Relaxed structures from a DFT study of Mo on Ag's site at the top of the slip by 1/6[11-2] on (111) in Ag (Fm-3m)

They can include metastable forms and reference structures, such as a clean host or a free molecule. Learned potentials proposed many of the starting structures, and made any amorphous part.

A guest at one site (Ag107Mo, net moment 3.5 μB), relaxed in r2SCAN with the slip held:
108
Lattice="8.7081 -5.0276 0 0 10.0552 0 0.7547 0.4357 21.4072" pbc="T T T"
Ag 5.807 -1.676 1.139
Ag 8.708 -1.675 1.142
Ag 1.451 0.838 1.141
Ag 4.354 0.837 1.142
Ag 7.257 0.838 1.141
Ag 2.902 3.352 1.142
Ag 5.804 3.351 1.14
Ag 8.707 3.352 1.143
Ag 1.452 5.867 1.139
Ag 4.355 5.866 1.141
Ag 7.257 5.865 1.143
Ag 2.903 8.379 1.142
Ag 8.708 -3.352 3.51
Ag 4.357 -0.84 3.509
Ag 7.259 -0.839 3.511
Ag 2.902 1.676 3.508
Ag 5.804 1.674 3.51
Ag 8.709 1.678 3.512
Ag 1.451 4.193 3.509
Ag 4.351 4.189 3.51
Ag 7.254 4.188 3.511
Ag 2.903 6.706 3.511
Ag 5.808 6.703 3.512
Ag 1.451 9.217 3.51
Ag 7.26 -2.514 5.884
Ag 2.905 -0.002 5.879
Ag 5.81 -0.004 5.878
Ag 8.71 0.003 5.883
Ag 1.451 2.517 5.879
Ag 4.352 2.513 5.879
Ag 7.251 2.51 5.878
Ag 2.902 5.034 5.878
Ag 5.799 5.025 5.878
Ag 8.706 5.027 5.88
Ag 1.452 7.545 5.884
Ag 4.358 7.542 5.883
Ag 4.37 0.835 8.247
Ag 8.698 3.341 8.249
Ag 2.908 3.368 8.247
Ag 7.242 5.862 8.249
Ag 5.808 -1.678 8.256
Ag 8.709 -1.672 8.265
Mo 1.454 0.84 8.285
Ag 7.258 0.835 8.254
Ag 5.8 3.349 8.253
Ag 1.451 5.869 8.256
Ag 4.352 5.868 8.254
Ag 2.906 8.379 8.265
Ag 6.563 -2.912 10.698
Ag 2.213 -0.422 10.73
Ag 5.109 -0.404 10.699
Ag 8.007 -0.39 10.701
Ag 0.741 2.127 10.73
Ag 3.635 2.099 10.674
Ag 6.559 2.115 10.694
Ag 2.204 4.627 10.699
Ag 5.111 4.622 10.694
Ag 8.029 4.635 10.681
Ag 0.76 7.14 10.698
Ag 3.666 7.129 10.701
Ag 5.109 -2.079 13.069
Ag 8.006 -2.069 13.083
Ag 0.754 0.435 13.077
Ag 3.66 0.437 13.075
Ag 6.557 0.44 13.069
Ag 5.104 2.947 13.054
Ag 2.208 2.951 13.075
Ag 8.012 2.952 13.064
Ag 0.754 5.464 13.069
Ag 3.659 5.459 13.069
Ag 6.562 5.462 13.064
Ag 2.211 7.968 13.083
Ag 8.01 -3.755 15.439
Ag 3.658 -1.241 15.442
Ag 6.556 -1.237 15.443
Ag 2.207 1.274 15.441
Ag 5.11 1.277 15.438
Ag 8.012 1.274 15.438
Ag 0.755 3.788 15.442
Ag 3.661 3.787 15.438
Ag 6.558 3.786 15.432
Ag 2.207 6.297 15.443
Ag 5.109 6.302 15.438
Ag 0.753 8.814 15.439
Ag 6.56 -2.915 17.809
Ag 2.205 -0.402 17.808
Ag 5.107 -0.4 17.811
Ag 8.011 -0.402 17.811
Ag 0.754 2.111 17.808
Ag 3.658 2.112 17.809
Ag 6.561 2.113 17.809
Ag 2.207 4.623 17.811
Ag 5.11 4.625 17.809
Ag 8.01 4.625 17.806
Ag 0.756 7.139 17.809
Ag 3.657 7.139 17.811
Ag 5.109 -2.077 20.178
Ag 8.013 -2.079 20.18
Ag 0.753 0.435 20.178
Ag 3.656 0.436 20.181
Ag 6.56 0.436 20.179
Ag 2.206 2.949 20.181
Ag 5.109 2.95 20.179
Ag 8.012 2.95 20.178
Ag 0.756 5.463 20.178
Ag 3.657 5.463 20.179
Ag 6.561 5.463 20.178
Ag 2.206 7.979 20.18

A guest at one site (Ag107Mo, net moment 3.4 μB), relaxed in r2SCAN with the slip held:
108
Lattice="8.7081 -5.0276 0 0 10.0552 0 0.7547 0.4357 21.4072" pbc="T T T"
Ag 5.806 -1.675 1.14
Ag 8.71 -1.677 1.14
Ag 1.448 0.836 1.14
Ag 4.354 0.837 1.139
Ag 7.26 0.836 1.139
Ag 2.902 3.352 1.139
Ag 5.805 3.352 1.138
Ag 8.707 3.35 1.14
Ag 1.453 5.865 1.14
Ag 4.354 5.869 1.139
Ag 7.255 5.866 1.14
Ag 2.902 8.382 1.14
Ag 8.704 -3.353 3.511
Ag 4.354 -0.839 3.511
Ag 7.26 -0.84 3.511
Ag 2.898 1.673 3.505
Ag 5.81 1.673 3.505
Ag 8.711 1.675 3.511
Ag 1.451 4.19 3.511
Ag 4.354 4.195 3.505
Ag 7.258 4.19 3.51
Ag 2.902 6.707 3.511
Ag 5.806 6.707 3.511
Ag 1.449 9.215 3.511
Ag 7.256 -2.513 5.884
Ag 2.899 -0.004 5.885
Ag 5.808 -0.005 5.885
Ag 8.708 0 5.884
Ag 1.446 2.513 5.885
Mo 4.355 2.514 5.885
Ag 7.263 2.514 5.884
Ag 2.9 5.032 5.885
Ag 5.809 5.033 5.884
Ag 8.708 5.028 5.884
Ag 1.452 7.541 5.884
Ag 4.354 7.542 5.884
Ag 5.805 -1.679 8.259
Ag 8.706 -1.675 8.259
Ag 1.448 0.836 8.262
Ag 4.353 0.834 8.265
Ag 7.257 0.837 8.26
Ag 2.899 3.353 8.265
Ag 5.813 3.356 8.265
Ag 8.712 3.352 8.257
Ag 1.449 5.867 8.259
Ag 4.353 5.866 8.26
Ag 7.259 5.869 8.257
Ag 2.903 8.377 8.259
Ag 6.559 -2.918 10.698
Ag 2.208 -0.404 10.701
Ag 5.11 -0.405 10.703
Ag 8.011 -0.403 10.696
Ag 0.754 2.114 10.701
Ag 3.657 2.111 10.7
Ag 6.562 2.112 10.702
Ag 2.204 4.628 10.703
Ag 5.11 4.627 10.702
Ag 8.012 4.626 10.693
Ag 0.753 7.139 10.698
Ag 3.656 7.139 10.696
Ag 5.108 -2.081 13.071
Ag 8.01 -2.078 13.071
Ag 0.753 0.435 13.067
Ag 3.658 0.437 13.068
Ag 6.561 0.434 13.068
Ag 2.207 2.95 13.068
Ag 5.11 2.95 13.068
Ag 8.013 2.951 13.069
Ag 0.752 5.464 13.071
Ag 3.656 5.465 13.068
Ag 6.562 5.464 13.069
Ag 2.205 7.976 13.071
Ag 8.013 -3.754 15.44
Ag 3.658 -1.24 15.437
Ag 6.559 -1.24 15.441
Ag 2.206 1.274 15.435
Ag 5.109 1.274 15.436
Ag 8.009 1.275 15.439
Ag 0.755 3.788 15.437
Ag 3.658 3.788 15.436
Ag 6.561 3.788 15.437
Ag 2.205 6.3 15.441
Ag 5.108 6.299 15.439
Ag 0.755 8.816 15.44
Ag 6.56 -2.917 17.808
Ag 2.207 -0.401 17.808
Ag 5.108 -0.4 17.809
Ag 8.012 -0.402 17.807
Ag 0.756 2.112 17.808
Ag 3.656 2.111 17.806
Ag 6.56 2.112 17.811
Ag 2.208 4.624 17.809
Ag 5.109 4.625 17.811
Ag 8.01 4.625 17.809
Ag 0.754 7.139 17.808
Ag 3.658 7.139 17.807
Ag 5.109 -2.076 20.176
Ag 8.012 -2.078 20.176
Ag 0.753 0.434 20.176
Ag 3.657 0.437 20.18
Ag 6.561 0.435 20.179
Ag 2.207 2.948 20.18
Ag 5.108 2.949 20.177
Ag 8.012 2.949 20.179
Ag 0.756 5.462 20.176
Ag 3.657 5.464 20.179
Ag 6.56 5.464 20.179
Ag 2.207 7.977 20.176

A guest at one site (Ag107Mo, net moment 3.3 μB), relaxed in r2SCAN with the slip held:
108
Lattice="8.7081 -5.0276 0 0 10.0552 0 0.7547 0.4357 21.4072" pbc="T T T"
Ag 5.808 -1.678 1.14
Ag 8.707 -1.675 1.14
Ag 1.447 0.835 1.133
Ag 4.359 0.835 1.135
Ag 7.26 0.837 1.141
Ag 8.705 3.349 1.141
Ag 2.903 3.357 1.135
Ag 5.806 3.352 1.139
Ag 1.451 5.869 1.14
Ag 4.355 5.869 1.141
Ag 7.253 5.865 1.141
Ag 2.903 8.378 1.14
Ag 8.702 -3.352 3.514
Ag 4.357 -0.843 3.514
Ag 7.257 -0.838 3.514
Mo 2.903 1.676 3.513
Ag 5.811 1.676 3.514
Ag 8.708 1.675 3.514
Ag 1.449 4.194 3.514
Ag 4.357 4.194 3.514
Ag 7.257 4.19 3.514
Ag 2.903 6.704 3.514
Ag 5.805 6.704 3.514
Ag 1.448 9.212 3.514
Ag 7.254 -2.513 5.887
Ag 2.903 -0.005 5.892
Ag 5.806 -0.001 5.888
Ag 8.705 0.003 5.887
Ag 1.447 2.517 5.892
Ag 4.358 2.516 5.894
Ag 7.26 2.515 5.887
Ag 2.902 5.029 5.888
Ag 5.808 5.03 5.887
Ag 8.707 5.027 5.889
Ag 1.451 7.538 5.887
Ag 4.355 7.538 5.887
Ag 5.804 -1.676 8.259
Ag 8.706 -1.674 8.26
Ag 1.452 0.838 8.261
Ag 4.354 0.837 8.26
Ag 7.254 0.839 8.258
Ag 2.902 3.352 8.26
Ag 5.809 3.354 8.259
Ag 8.71 3.352 8.26
Ag 1.451 5.865 8.259
Ag 4.354 5.863 8.258
Ag 7.258 5.867 8.26
Ag 2.903 8.376 8.26
Ag 6.559 -2.916 10.699
Ag 2.206 -0.402 10.695
Ag 5.109 -0.403 10.698
Ag 8.009 -0.401 10.698
Ag 0.755 2.112 10.695
Ag 3.659 2.113 10.696
Ag 6.562 2.112 10.697
Ag 2.205 4.626 10.698
Ag 5.11 4.627 10.697
Ag 8.01 4.625 10.698
Ag 0.754 7.138 10.699
Ag 3.657 7.137 10.698
Ag 5.107 -2.079 13.07
Ag 8.012 -2.077 13.066
Ag 0.755 0.436 13.064
Ag 3.658 0.436 13.065
Ag 6.558 0.437 13.068
Ag 2.207 2.95 13.065
Ag 5.11 2.95 13.066
Ag 8.012 2.95 13.07
Ag 0.754 5.462 13.07
Ag 3.657 5.461 13.068
Ag 6.561 5.463 13.07
Ag 2.207 7.977 13.066
Ag 8.013 -3.754 15.437
Ag 3.657 -1.238 15.438
Ag 6.561 -1.24 15.436
Ag 2.205 1.273 15.435
Ag 5.108 1.274 15.44
Ag 8.011 1.273 15.437
Ag 0.756 3.786 15.438
Ag 3.657 3.787 15.44
Ag 6.559 3.787 15.438
Ag 2.207 6.302 15.436
Ag 5.108 6.301 15.437
Ag 0.755 8.816 15.437
Ag 6.561 -2.916 17.805
Ag 2.205 -0.401 17.809
Ag 5.11 -0.403 17.808
Ag 8.013 -0.403 17.805
Ag 0.755 2.11 17.809
Ag 3.657 2.111 17.807
Ag 6.56 2.111 17.809
Ag 2.206 4.626 17.808
Ag 5.108 4.626 17.809
Ag 8.009 4.624 17.805
Ag 0.755 7.14 17.805
Ag 3.657 7.141 17.805
Ag 5.109 -2.077 20.177
Ag 8.013 -2.079 20.177
Ag 0.751 0.434 20.176
Ag 3.658 0.435 20.175
Ag 6.563 0.433 20.175
Ag 5.109 2.949 20.174
Ag 8.011 2.948 20.177
Ag 2.206 2.95 20.175
Ag 0.756 5.463 20.177
Ag 3.657 5.467 20.175
Ag 6.558 5.463 20.177
Ag 2.206 7.979 20.177

A guest at one site (Ag107Mo, net moment 3.3 μB), relaxed in r2SCAN with the slip held:
108
Lattice="8.7081 -5.0276 0 0 10.0552 0 0.7547 0.4357 21.4072" pbc="T T T"
Ag 5.806 -1.676 1.143
Ag 8.705 -1.671 1.143
Mo 1.451 0.838 1.143
Ag 4.36 0.838 1.143
Ag 7.257 0.837 1.143
Ag 8.705 3.347 1.143
Ag 2.906 3.356 1.143
Ag 5.805 3.352 1.143
Ag 1.451 5.866 1.143
Ag 4.354 5.866 1.143
Ag 7.251 5.865 1.143
Ag 2.906 8.374 1.143
Ag 8.703 -3.349 3.522
Ag 4.355 -0.839 3.517
Ag 7.254 -0.835 3.517
Ag 2.907 1.678 3.523
Ag 5.809 1.677 3.517
Ag 8.708 1.673 3.516
Ag 1.451 4.191 3.517
Ag 4.357 4.192 3.517
Ag 7.256 4.189 3.518
Ag 2.903 6.7 3.517
Ag 5.802 6.705 3.516
Ag 1.451 9.212 3.522
Ag 7.254 -2.512 5.889
Ag 2.903 -0.001 5.889
Ag 5.804 0.002 5.888
Ag 8.707 -0.001 5.887
Ag 1.451 2.515 5.889
Ag 4.358 2.516 5.888
Ag 7.258 2.514 5.888
Ag 2.903 5.025 5.888
Ag 5.806 5.029 5.888
Ag 8.708 5.028 5.89
Ag 1.452 7.538 5.889
Ag 4.353 7.541 5.887
Ag 5.803 -1.675 8.26
Ag 8.707 -1.675 8.256
Ag 1.452 0.838 8.257
Ag 4.353 0.839 8.255
Ag 7.256 0.838 8.26
Ag 2.903 3.351 8.255
Ag 5.808 3.353 8.261
Ag 8.709 3.351 8.256
Ag 1.451 5.863 8.26
Ag 4.354 5.865 8.26
Ag 7.257 5.867 8.256
Ag 2.903 8.378 8.256
Ag 6.56 -2.915 10.695
Ag 2.206 -0.402 10.694
Ag 5.106 -0.401 10.696
Ag 8.01 -0.404 10.697
Ag 0.755 2.112 10.694
Ag 3.659 2.112 10.694
Ag 6.561 2.112 10.699
Ag 2.206 4.623 10.696
Ag 5.11 4.626 10.699
Ag 8.011 4.625 10.692
Ag 0.755 7.139 10.695
Ag 3.656 7.139 10.697
Ag 5.109 -2.077 13.065
Ag 8.013 -2.08 13.067
Ag 0.753 0.435 13.065
Ag 3.657 0.436 13.069
Ag 6.559 0.435 13.066
Ag 2.206 2.949 13.069
Ag 5.108 2.949 13.067
Ag 8.012 2.95 13.067
Ag 0.756 5.463 13.065
Ag 3.657 5.463 13.066
Ag 6.561 5.464 13.067
Ag 2.205 7.98 13.067
Ag 8.012 -3.755 15.438
Ag 3.658 -1.241 15.437
Ag 6.562 -1.241 15.434
Ag 2.205 1.273 15.435
Ag 5.109 1.273 15.438
Ag 8.012 1.274 15.434
Ag 0.755 3.788 15.437
Ag 3.657 3.788 15.438
Ag 6.558 3.786 15.434
Ag 2.206 6.303 15.434
Ag 5.109 6.302 15.434
Ag 0.754 8.816 15.438
Ag 6.562 -2.917 17.806
Ag 2.207 -0.403 17.805
Ag 5.112 -0.405 17.805
Ag 8.013 -0.402 17.806
Ag 0.754 2.112 17.805
Ag 3.657 2.112 17.804
Ag 6.559 2.11 17.806
Ag 2.206 4.629 17.805
Ag 5.107 4.625 17.806
Ag 8.008 4.623 17.806
Ag 0.754 7.141 17.806
Ag 3.658 7.14 17.806
Ag 5.112 -2.081 20.177
Ag 8.011 -2.077 20.176
Ag 0.75 0.433 20.17
Ag 3.662 0.433 20.172
Ag 6.563 0.435 20.177
Ag 8.009 2.947 20.177
Ag 2.206 2.955 20.172
Ag 5.11 2.95 20.176
Ag 0.754 5.467 20.177
Ag 3.658 5.466 20.177
Ag 6.556 5.462 20.177
Ag 2.206 7.976 20.176

A guest at one site (Ag107Mo, net moment 3.3 μB), relaxed in r2SCAN with the slip held:
108
Lattice="8.7081 -5.0276 0 0 10.0552 0 0.7547 0.4357 21.4072" pbc="T T T"
Ag 5.803 -1.673 1.146
Ag 8.708 -1.675 1.146
Ag 4.358 0.839 1.145
Ag 7.256 0.835 1.145
Ag 2.905 3.354 1.145
Ag 5.805 3.351 1.147
Ag 1.452 5.862 1.146
Ag 4.351 5.867 1.145
Ag 2.904 8.379 1.146
Ag 1.456 0.84 1.152
Ag 8.708 3.346 1.151
Ag 7.252 5.868 1.151
Ag 8.707 -3.351 3.518
Ag 4.352 -0.837 3.517
Ag 7.256 -0.839 3.517
Ag 2.906 1.678 3.517
Ag 5.807 1.676 3.517
Ag 8.708 1.672 3.518
Ag 1.452 4.188 3.517
Ag 4.355 4.191 3.517
Ag 7.257 4.19 3.519
Ag 2.901 6.704 3.517
Ag 5.802 6.706 3.518
Ag 1.452 9.216 3.518
Ag 7.256 -2.513 5.885
Ag 2.902 0.001 5.884
Ag 5.805 0 5.888
Ag 8.708 -0.002 5.889
Ag 1.452 2.513 5.884
Ag 4.356 2.515 5.888
Ag 7.257 2.513 5.885
Ag 2.902 5.028 5.888
Ag 5.805 5.028 5.885
Ag 8.709 5.028 5.887
Ag 1.451 7.541 5.885
Ag 4.353 7.542 5.889
Ag 5.805 -1.677 8.259
Ag 8.709 -1.678 8.256
Ag 1.453 0.839 8.258
Ag 4.353 0.838 8.257
Ag 7.257 0.838 8.257
Ag 2.903 3.351 8.257
Ag 5.806 3.352 8.256
Ag 8.708 3.352 8.254
Ag 1.45 5.866 8.259
Ag 4.354 5.866 8.257
Ag 7.257 5.865 8.254
Ag 2.901 8.381 8.256
Ag 6.562 -2.918 10.696
Ag 2.206 -0.402 10.698
Ag 5.108 -0.402 10.695
Ag 8.013 -0.402 10.693
Ag 0.755 2.111 10.698
Ag 3.656 2.111 10.696
Ag 6.56 2.112 10.695
Ag 2.206 4.625 10.695
Ag 5.109 4.625 10.695
Ag 8.01 4.625 10.694
Ag 0.754 7.142 10.696
Ag 3.658 7.14 10.693
Ag 5.11 -2.079 13.063
Ag 8.011 -2.077 13.066
Ag 0.754 0.435 13.065
Ag 3.658 0.435 13.067
Ag 6.561 0.436 13.064
Ag 2.206 2.95 13.067
Ag 5.107 2.948 13.064
Ag 8.011 2.951 13.068
Ag 0.755 5.465 13.063
Ag 3.658 5.464 13.064
Ag 6.561 5.462 13.068
Ag 2.207 7.977 13.066
Ag 8.011 -3.753 15.434
Ag 3.661 -1.242 15.433
Ag 6.561 -1.24 15.435
Ag 2.206 1.274 15.433
Ag 5.108 1.272 15.435
Ag 8.011 1.276 15.435
Ag 0.754 3.791 15.433
Ag 3.656 3.788 15.435
Ag 6.556 3.785 15.435
Ag 2.206 6.303 15.435
Ag 5.11 6.3 15.435
Ag 0.755 8.814 15.434
Ag 6.559 -2.915 17.806
Ag 2.211 -0.405 17.801
Ag 5.112 -0.403 17.806
Ag 8.011 -0.399 17.806
Ag 0.755 2.117 17.801
Ag 3.658 2.112 17.805
Ag 6.558 2.109 17.806
Ag 2.207 4.628 17.806
Ag 5.105 4.625 17.806
Ag 8.007 4.623 17.8
Ag 0.755 7.138 17.806
Ag 3.66 7.137 17.806
Ag 5.109 -2.078 20.18
Ag 8.009 -2.073 20.18
Mo 0.755 0.436 20.18
Ag 3.663 0.436 20.18
Ag 6.56 0.435 20.18
Ag 5.109 2.95 20.18
Ag 8.008 2.945 20.179
Ag 2.209 2.954 20.18
Ag 0.755 5.463 20.18
Ag 3.657 5.464 20.18
Ag 6.554 5.463 20.179
Ag 2.209 7.972 20.18
